Relaxed point defects in Ag3Cu3P2S8 (P1)

Each is one defect in a periodic cell, named by the atoms that it adds and removes. Nearby atoms may have rearranged, and its site needn't be the most stable one. Unless it was free, the lattice is the bulk crystal's, which may come from another functional.

Nb in place of one Ag atom (Ag11Cu12NbP8S32, charge +4), relaxed in r2SCAN:
64
Lattice="6.2533 -6.3033 7.7084 -6.1558 6.42 7.7004 -6.269 -6.31 7.7058" pbc="T T T"
S -0.836 -1.045 2.147
P -0.029 -0.226 3.833
S -0.885 -0.917 5.545
Ag 0.044 -3.306 5.741
Cu -3.183 -0.891 5.802
S -3.41 3.233 5.947
S 2.524 -3.158 5.983
S -3.754 -3.125 6.001
Ag -0.013 -6.298 7.708
S 2.508 -6.155 7.665
P -3.157 -4.094 7.726
P 3.116 -4.139 7.7
S -3.642 0.307 7.709
S -3.78 -6.088 7.756
S -1.111 -4.031 7.819
P -3.083 2.28 7.76
S 2.257 -3.137 9.31
S -3.884 3.299 9.348
S -3.98 -3.106 9.366
Cu -3.07 -0.992 9.534
Cu 3.088 -7.285 9.605
Cu 0 -3.274 9.642
Cu -6.176 3.252 9.554
Cu -3.146 -7.272 9.657
Cu -6.279 -3.149 9.666
S -0.792 -1.121 9.747
S -7.061 -1.016 9.725
S -0.86 -7.478 9.859
Ag 3.01 -4.419 11.34
P -6.218 0.038 11.284
S -6.863 1.966 11.321
S -0.677 -4.491 11.434
S -6.932 -4.423 11.421
S -4.184 -0.205 11.385
P -0.067 -0.151 11.434
S 1.99 -6.694 11.545
P -0.102 -6.469 11.515
Ag -3.19 -4.296 11.532
Ag -3.081 2.061 11.501
S -4.228 -6.646 11.575
S -0.922 -1.034 13.102
S -7.136 -0.778 13.105
S -0.884 -7.29 13.226
Ag 0.339 -3.288 13.381
Nb -6.599 -3.097 13.39
Cu -3.251 -0.861 13.372
Ag 0.03 -9.669 13.474
Cu -3.169 -7.232 13.52
S -4.32 -2.978 13.538
Cu -9.447 -0.75 13.514
Ag 0.089 -6.131 15.26
Ag -6.167 -6.246 15.385
S -3.663 -6.088 15.453
S -1.069 -3.853 15.463
S -1.109 -10.362 15.595
P -3.067 -4.136 15.594
S -7.176 -3.902 15.573
S -3.849 -3.048 17.144
Cu -3.113 -7.343 17.318
Cu -6.083 -3.177 17.421
S -6.858 -4.477 19.103
S -4.237 -6.671 19.207
Ag -3.156 -4.375 19.302
Ag -6.115 -6.1 22.692

Nb in place of one Ag atom (Ag11Cu12NbP8S32, charge +2, atomic moments summing to 1.6 μB), loosely relaxed in r2SCAN:
64
Lattice="6.2533 -6.3033 7.7084 -6.1558 6.42 7.7004 -6.269 -6.31 7.7058" pbc="T T T"
S -0.88 -1.111 2.13
P -0.068 -0.233 3.799
S -0.911 -0.931 5.522
Ag 0.057 -3.322 5.737
Cu -3.199 -0.874 5.786
S -3.76 -3.127 6.003
S 2.517 -3.14 5.998
S -3.647 3.229 5.971
S -3.776 -6.096 7.723
S 2.481 -6.098 7.702
P -3.162 -4.1 7.723
P 3.098 -4.102 7.728
S -3.692 0.283 7.715
P -3.177 2.279 7.727
S -1.115 -4.039 7.816
S -3.973 -3.117 9.37
S 2.271 -3.111 9.359
S -3.937 3.27 9.365
Cu -3.174 -7.3 9.618
Cu 3.074 -7.276 9.602
Cu 0.012 -3.231 9.61
Cu -3.083 -0.981 9.573
Cu -6.212 3.182 9.574
Cu -6.264 -3.156 9.659
S -0.804 -1.098 9.786
S -7.094 -1.045 9.765
S -0.897 -7.476 9.855
S -6.926 -4.465 11.401
S -0.716 -4.506 11.366
Ag 3.024 -4.396 11.444
P -6.254 -0.043 11.366
S -6.874 1.895 11.372
S -4.269 -6.688 11.541
S 1.962 -6.694 11.531
P -0.125 -6.467 11.501
S -4.204 -0.296 11.459
P -0.06 -0.11 11.461
Ag -3.118 2.005 11.496
Ag -3.245 -4.313 11.568
S -0.914 -7.277 13.214
S -7.119 -0.921 13.154
S -0.899 -0.937 13.156
Ag 0.149 -3.276 13.336
Nb -6.376 -3.206 13.403
Cu -3.172 -0.799 13.45
Ag 0.031 -9.669 13.457
Cu -3.186 -7.202 13.502
Cu -9.415 -0.805 13.506
S -3.933 -3.017 13.722
Ag 0.04 -6.172 15.302
Ag -6.223 -6.182 15.374
S -3.727 -6.044 15.416
Ag -6.189 0.087 15.391
P -3.138 -4.064 15.498
S -7.28 -3.893 15.545
S -1.114 -3.872 15.457
S -1.122 -10.326 15.579
S -3.902 -3.05 17.123
Cu -3.145 -7.27 17.304
Cu -6.14 -3.169 17.354
S -6.871 -4.444 19.088
S -4.247 -6.663 19.226
Ag -3.16 -4.372 19.274
Ag -6.157 -6.148 22.917

Nb in place of one Ag atom (Ag11Cu12NbP8S32), loosely relaxed in r2SCAN:
64
Lattice="6.2533 -6.3033 7.7084 -6.1558 6.42 7.7004 -6.269 -6.31 7.7058" pbc="T T T"
Ag -0.041 0.016 0.115
S -1.042 -1.197 2.117
P -0.121 -0.242 3.757
S -1.016 -0.972 5.507
Ag 0.017 -3.258 5.724
Cu -3.239 -0.847 5.844
S -3.777 -3.157 5.992
S 2.479 -3.101 6.008
S -3.699 3.234 6
S 2.496 -6.146 7.639
S -3.792 -6.121 7.73
P -3.174 -4.141 7.665
P 3.061 -4.119 7.714
Ag -6.18 -0.052 7.716
P -3.072 2.335 7.744
S -1.142 -4.042 7.848
S -3.701 0.336 7.759
S 2.195 -3.186 9.355
S -4.046 -3.087 9.356
S -3.916 3.391 9.368
Cu 2.968 -7.38 9.556
Cu -3.052 -7.198 9.642
Cu -3.137 -0.946 9.611
Cu -6.184 3.21 9.574
Cu -0.112 -3.269 9.72
S -0.758 -7.513 9.847
Cu -6.282 -3.242 9.765
S -0.85 -1.113 9.836
S -7.114 -1.115 9.895
Nb -2.892 -4.196 11.235
S -7.055 -4.579 11.393
S -4.26 -0.097 11.425
S -6.91 1.924 11.378
S 2.046 -6.723 11.547
Ag 3 -4.389 11.485
P -0.077 -0.125 11.495
P -6.341 -0.024 11.491
Ag -3.153 2.176 11.475
P -0.019 -6.619 11.55
S -3.596 -6.304 11.646
S -0.533 -4.515 11.566
S -3.747 -2.972 12.895
S -7.107 -0.848 13.227
S -0.889 -0.822 13.249
S -0.752 -7.436 13.26
Ag -6.213 -3.236 13.302
Cu -3.175 -0.741 13.318
Ag 0.049 -9.925 13.463
Cu -9.386 -0.824 13.507
Cu -3.006 -7.189 13.645
Ag 0.065 -3.092 13.698
Ag -6.163 -6.212 15.217
P -3.149 -4.079 15.449
Ag -6.139 0.114 15.388
S -3.706 -6.142 15.521
S -7.288 -3.908 15.5
S -1.175 -10.268 15.589
S -1.063 -4.125 15.616
S -3.889 -3.161 17.209
Cu -6.12 -3.252 17.305
Cu -3.151 -7.344 17.381
S -6.908 -4.476 19.044
S -4.276 -6.714 19.265
Ag -3.176 -4.415 19.273

Nb in place of one Ag atom (Ag11Cu12NbP8S32, charge -2), loosely relaxed in r2SCAN:
64
Lattice="6.2533 -6.3033 7.7084 -6.1558 6.42 7.7004 -6.269 -6.31 7.7058" pbc="T T T"
S -0.809 -1.439 2.26
P -0.069 -0.108 3.746
S -0.823 -1.046 5.487
Ag 0.111 -3.421 5.637
Cu -3.087 -0.981 5.659
S -3.789 -3.22 5.964
S -3.818 3.23 5.995
S 2.559 -3.141 6.063
Ag -6.012 0.288 7.457
S -3.53 0.257 7.593
P -3.062 2.27 7.631
S 2.537 -6.173 7.658
P 3.14 -4.177 7.747
P -3.24 -4.063 7.768
S -1.197 -3.82 7.813
S -4.048 -5.97 7.971
Ag 0.116 -6.027 8.142
S 2.284 -3.165 9.333
S -3.835 3.232 9.298
S -4.005 -3.03 9.389
Cu 3.184 -7.464 9.539
Cu -6.271 -3.053 9.465
Cu -2.939 -1.004 9.487
S -6.988 -0.901 9.47
Cu -3.161 -7.319 9.652
Cu 0.037 -3.371 9.664
S -0.681 -1.146 9.759
S -0.904 -7.569 9.911
Cu -6.07 2.865 9.854
S -4.017 -0.003 11.171
P -6.093 -0.409 11.309
S -0.794 -4.593 11.388
S -7.36 -3.548 11.433
P -0.015 -0.15 11.443
S 1.97 -6.778 11.478
P -0.131 -6.546 11.53
Ag 2.877 -4.493 11.498
S -6.827 1.564 11.519
Ag -2.987 2.264 11.545
S -4.215 -6.866 11.606
Ag -3.481 -4.437 11.615
S -0.923 -0.945 13.119
Nb -6.559 -2.324 13.151
Cu -3.184 -0.672 13.179
S -0.876 -7.302 13.277
S -4.308 -2.648 13.265
Ag -0.018 -9.717 13.437
Ag -0.037 -3.4 13.436
Cu -3.166 -7.158 13.599
Cu -9.734 -0.791 13.816
S -7.539 -0.446 14.01
Ag -6.124 -6.208 15.221
S -7.206 -3.858 15.221
P -3.073 -4.121 15.358
Ag -0.162 -0.29 15.459
S -1.074 -10.53 15.575
S -3.652 -6.159 15.566
S -1.015 -3.878 15.646
Cu -6.116 -3.214 17.096
S -3.864 -3.166 17.097
Cu -3.033 -7.274 17.448
S -6.761 -4.474 18.969
Ag -3.063 -4.499 19.105
S -4.227 -6.768 19.354

Nb in place of one Ag atom (Ag11Cu12NbP8S32, charge -4), loosely relaxed in r2SCAN:
64
Lattice="6.2533 -6.3033 7.7084 -6.1558 6.42 7.7004 -6.269 -6.31 7.7058" pbc="T T T"
S -0.855 -1.4 2.227
P -0.063 -0.142 3.735
S -0.89 -1.089 5.446
Ag 0.214 -3.41 5.621
Cu -3.148 -0.919 5.688
S -3.837 -3.191 5.995
S 2.628 -3.116 6.127
S -4.011 3.204 6.056
Ag 0.115 -0.089 7.495
S 2.57 -6.19 7.623
S -3.706 0.252 7.582
P -3.016 2.286 7.686
P 3.18 -4.191 7.79
P -3.237 -4.053 7.772
S -1.185 -3.821 7.765
S -3.95 -5.991 7.956
Ag 0.124 -6.01 7.958
S -4.075 3.243 9.263
S 2.341 -3.213 9.398
S -3.963 -3.06 9.425
Cu -2.985 -0.972 9.416
Cu 3.135 -7.436 9.533
S -6.941 -0.916 9.523
Cu 0.08 -3.342 9.597
Cu -6.232 -3.083 9.553
Cu -3.16 -7.431 9.659
S -0.883 -7.558 9.841
S -0.702 -1.148 9.767
Cu -6.271 2.83 9.77
S -3.944 0.147 11.114
S -0.771 -4.591 11.303
P -5.981 -0.381 11.332
P 0.003 -0.114 11.42
S 1.984 -6.7 11.455
P -0.113 -6.538 11.473
S -7.264 -3.608 11.535
Ag -3.052 2.5 11.459
S -4.226 -7.019 11.626
Ag -3.375 -4.673 11.563
S -6.794 1.562 11.554
Ag 2.893 -4.364 11.682
Ag -9.255 1.753 11.655
S -3.873 -2.654 12.963
S -0.864 -0.849 13.126
Cu -3.12 -0.546 13.125
S -0.867 -7.272 13.228
Nb -6.185 -2.49 13.187
Ag -0.077 -9.722 13.383
Ag -0.2 -3.417 13.421
Cu -3.148 -7.044 13.605
Cu -9.72 -0.892 13.84
S -7.486 -0.756 14.029
S -6.158 -3.869 15.061
Ag 0.077 -5.893 15.213
P -3.372 -4.082 15.478
Ag -0.048 -0.26 15.467
S -1.034 -10.508 15.609
S -3.626 -6.223 15.636
S -1.246 -3.811 15.582
Cu -6.024 -3.121 17.188
S -3.772 -3.186 17.393
Cu -2.962 -7.244 17.527
S -6.81 -4.456 18.905
S -4.209 -6.773 19.357

Nb in place of one Ag atom (Ag11Cu12NbP8S32, charge -3, atomic moments summing to 0.8 μB), loosely relaxed in r2SCAN:
64
Lattice="6.2533 -6.3033 7.7084 -6.1558 6.42 7.7004 -6.269 -6.31 7.7058" pbc="T T T"
S -0.867 -1.381 2.23
P -0.108 -0.211 3.795
S -0.923 -1.089 5.497
Ag 0.149 -3.455 5.639
Cu -3.191 -0.912 5.715
S -3.827 -3.193 5.97
S -3.994 3.212 6.032
S 2.576 -3.141 6.072
S 2.552 -6.168 7.63
Ag 0.116 -0.132 7.564
S -3.737 0.294 7.589
P -3.232 -4.062 7.743
P -3.019 2.313 7.681
P 3.162 -4.175 7.761
S -1.18 -3.867 7.778
S -3.922 -6.002 7.945
Ag 0.103 -6.074 7.962
S -4.113 3.257 9.262
S 2.342 -3.193 9.381
S -3.984 -3.018 9.352
Cu -2.99 -0.94 9.393
Cu 3.107 -7.413 9.549
Cu -6.251 -3.099 9.499
S -6.96 -0.951 9.523
Cu 0.085 -3.322 9.602
Cu -6.322 2.803 9.715
Cu -3.21 -7.466 9.758
S -0.725 -1.156 9.785
S -0.928 -7.557 9.868
S -3.961 0.099 11.134
S -0.765 -4.581 11.301
P -6 -0.418 11.336
Ag -3.337 -4.476 11.414
P -0.009 -0.115 11.433
Ag -3.055 2.453 11.408
S 1.971 -6.671 11.469
P -0.127 -6.529 11.489
S -7.108 -3.837 11.489
S -6.812 1.539 11.532
Ag -9.268 1.77 11.638
S -4.256 -6.801 11.659
Ag 2.964 -4.332 11.657
S -3.878 -2.66 13.088
S -0.86 -0.853 13.14
Cu -3.113 -0.556 13.147
Nb -6.191 -2.578 13.192
S -0.876 -7.243 13.257
Ag -0.066 -9.675 13.353
Ag -0.179 -3.424 13.413
Cu -3.173 -7.171 13.633
Cu -9.719 -0.877 13.807
S -7.478 -0.834 14.015
S -6.112 -3.922 15.092
Ag 0.031 -5.812 15.278
S -1.054 -10.494 15.547
P -3.449 -4.069 15.483
S -1.322 -3.722 15.547
Ag -0.02 -0.204 15.472
S -3.614 -6.213 15.619
Cu -6.069 -3.118 17.213
S -3.811 -3.16 17.388
Cu -2.985 -7.296 17.5
S -6.827 -4.458 18.92
S -4.219 -6.755 19.338

Nb in place of one Ag atom (Ag11Cu12NbP8S32, charge -1, atomic moments summing to 0.7 μB), loosely relaxed in r2SCAN:
64
Lattice="6.2533 -6.3033 7.7084 -6.1558 6.42 7.7004 -6.269 -6.31 7.7058" pbc="T T T"
P 0.009 -0.139 3.855
Ag -0.087 -3.218 5.578
S -0.782 -0.769 5.677
Cu -3.041 -0.634 5.728
S -3.658 3.039 5.907
S 2.369 -3.076 5.981
S -3.593 -2.869 5.992
Nb -5.945 6.159 7.526
Ag -0.2 -6.198 7.714
S 2.271 -5.984 7.678
P 3.11 -4.016 7.714
P -3.128 -3.914 7.735
Ag -6.17 -0.191 7.741
S -3.692 0.284 7.712
P -3.115 2.274 7.732
S -1.064 -3.848 7.818
S -7.186 5.182 9.163
Cu 2.968 -7.3 9.401
S 2.165 -3.07 9.377
S -3.807 -2.869 9.427
Cu -6.233 3.135 9.398
S -3.97 3.11 9.43
Cu -6.024 -3.232 9.697
Cu -0.046 -3.215 9.697
Cu -3.127 -0.699 9.675
Cu -3.223 -7.516 9.878
S -0.903 -7.438 9.898
S -7.146 -1.175 9.867
S -0.865 -1.057 9.911
Ag 3.247 -4.579 11.085
S -6.922 1.915 11.256
S -6.831 -4.424 11.426
Ag -3.111 -4.224 11.429
S 2.022 -6.747 11.488
P -0.061 -6.477 11.539
S -0.595 -4.5 11.496
P -6.39 -0.064 11.471
P -0.053 -0.017 11.471
S -4.317 -0.33 11.599
S -4.139 -6.494 11.676
Ag -3.183 1.956 11.65
S -0.857 -7.343 13.239
S -7.259 -0.767 13.19
Ag 0.245 -9.659 13.319
S -0.961 -0.866 13.253
Ag -6.23 -3.094 13.443
Ag 0.142 -3.118 13.527
Cu -9.61 -0.963 13.492
Cu -3.133 -7.241 13.572
Cu -3.266 -0.816 13.615
S -3.737 -3.088 13.713
S -3.754 -6.074 15.448
S -1.09 -4.211 15.414
P -3.13 -4.099 15.411
S -0.207 -10.69 15.529
S -7.345 -3.864 15.545
S -9.908 -0.171 15.544
Ag -6.233 -6.175 15.575
S -3.916 -3.089 17.064
Cu -3.171 -7.307 17.343
Cu -6.171 -3.11 17.327
S -6.921 -4.384 19.087
S -4.252 -6.538 19.245
Ag -3.208 -4.199 19.317

Nb in place of one Ag atom (Ag11Cu12NbP8S32, charge +1, atomic moments summing to 0.8 μB), loosely relaxed in r2SCAN:
64
Lattice="6.2533 -6.3033 7.7084 -6.1558 6.42 7.7004 -6.269 -6.31 7.7058" pbc="T T T"
S -0.878 -1.072 2.125
P -0.07 -0.219 3.815
S -0.917 -0.977 5.51
Ag 0.083 -3.356 5.748
Cu -3.204 -0.865 5.792
S -3.775 -3.133 6.027
S 2.534 -3.14 6.007
S -3.622 3.206 6.009
S -3.767 -6.109 7.743
S 2.49 -6.099 7.703
P -3.167 -4.107 7.742
P 3.107 -4.102 7.74
Ag 0.044 0.048 7.668
S -3.739 0.262 7.714
S -1.119 -4.035 7.823
P -3.105 2.249 7.782
S -3.961 -3.126 9.395
S 2.282 -3.128 9.38
S -4.003 3.252 9.37
Cu -3.179 -7.368 9.622
Cu 3.08 -7.274 9.6
Cu 0.019 -3.236 9.616
Cu -3.103 -0.965 9.565
Cu -6.26 3.219 9.568
Cu -6.248 -3.161 9.662
S -0.892 -7.505 9.849
S -7.091 -1.051 9.798
S -0.818 -1.111 9.796
S -6.917 -4.466 11.408
S -0.707 -4.519 11.371
P -6.268 -0.011 11.387
S -6.892 1.926 11.362
S -4.269 -6.692 11.547
S 1.962 -6.704 11.529
P -0.123 -6.481 11.492
Ag 3.029 -4.398 11.497
S -4.213 -0.276 11.469
P -0.063 -0.109 11.457
Ag -3.114 2.034 11.461
Ag -3.227 -4.323 11.594
S -0.914 -7.295 13.202
S -7.105 -0.877 13.164
S -0.902 -0.919 13.157
Ag 0.188 -3.252 13.323
Nb -6.294 -3.139 13.341
Ag 0.018 -9.7 13.421
Cu -3.186 -7.182 13.511
Cu -9.409 -0.841 13.541
Cu -3.175 -0.807 13.455
S -3.896 -3.03 13.725
Ag 0.015 -6.201 15.314
S -3.687 -6.052 15.447
S -6.948 -3.859 15.397
S -1.064 -3.88 15.441
Ag -6.182 0.091 15.406
P -3.098 -4.065 15.495
S -1.113 -10.316 15.577
S -3.813 -3.065 17.154
Cu -3.144 -7.284 17.345
Cu -6.061 -3.156 17.315
S -6.864 -4.444 19.028
S -4.253 -6.68 19.251
Ag -3.174 -4.403 19.325
Ag -6.152 -6.159 22.944

Nb in place of one Ag atom (Ag11Cu12NbP8S32, charge +3, atomic moments summing to 0.8 μB), loosely relaxed in r2SCAN:
64
Lattice="6.2533 -6.3033 7.7084 -6.1558 6.42 7.7004 -6.269 -6.31 7.7058" pbc="T T T"
S -0.861 -1.075 2.156
P -0.037 -0.239 3.839
S -0.898 -0.939 5.545
Ag 0.066 -3.334 5.73
Cu -3.192 -0.891 5.791
S 2.528 -3.155 5.999
S -3.763 -3.13 6.005
S -3.671 3.24 5.962
Ag -0.009 -6.294 7.741
S -3.758 -6.096 7.742
S 2.502 -6.119 7.693
P -3.154 -4.096 7.724
P 3.12 -4.116 7.726
S -3.665 0.287 7.712
P -3.196 2.287 7.709
S -1.107 -4.016 7.813
S -3.973 -3.114 9.371
S 2.284 -3.132 9.356
S -3.91 3.281 9.362
Cu -3.15 -7.287 9.637
Cu 3.095 -7.273 9.606
Cu 0.031 -3.247 9.615
Cu -3.065 -0.987 9.567
Cu -6.19 3.221 9.585
Cu -6.264 -3.174 9.667
S -7.094 -1.06 9.782
S -0.791 -1.111 9.782
S -0.871 -7.497 9.855
S -0.684 -4.518 11.368
S -4.211 -0.279 11.436
P -6.252 -0.025 11.352
S -6.873 1.908 11.355
S 1.993 -6.684 11.533
P -0.095 -6.48 11.506
S -6.874 -4.422 11.475
Ag -3.187 -4.363 11.494
Ag 3.06 -4.377 11.457
P -0.053 -0.11 11.45
Ag -3.106 2.009 11.502
S -4.245 -6.701 11.569
S -0.883 -7.287 13.221
S -7.111 -0.877 13.188
S -0.905 -0.923 13.153
Ag 0.103 -3.26 13.347
Ag 0.03 -9.689 13.428
Nb -6.346 -3.124 13.421
Cu -3.192 -0.835 13.423
Cu -3.155 -7.233 13.522
Cu -9.439 -0.8 13.512
S -3.971 -3.063 13.653
Ag 0.063 -6.21 15.319
Ag -6.219 -6.204 15.385
S -3.708 -6.059 15.426
P -3.109 -4.093 15.54
S -7.234 -3.87 15.454
S -1.089 -3.894 15.487
S -1.098 -10.332 15.576
S -3.877 -3.045 17.125
Cu -3.142 -7.299 17.299
Cu -6.123 -3.193 17.292
S -6.865 -4.444 19.044
S -4.239 -6.657 19.217
Ag -3.158 -4.363 19.292
Ag -6.133 -6.152 22.914
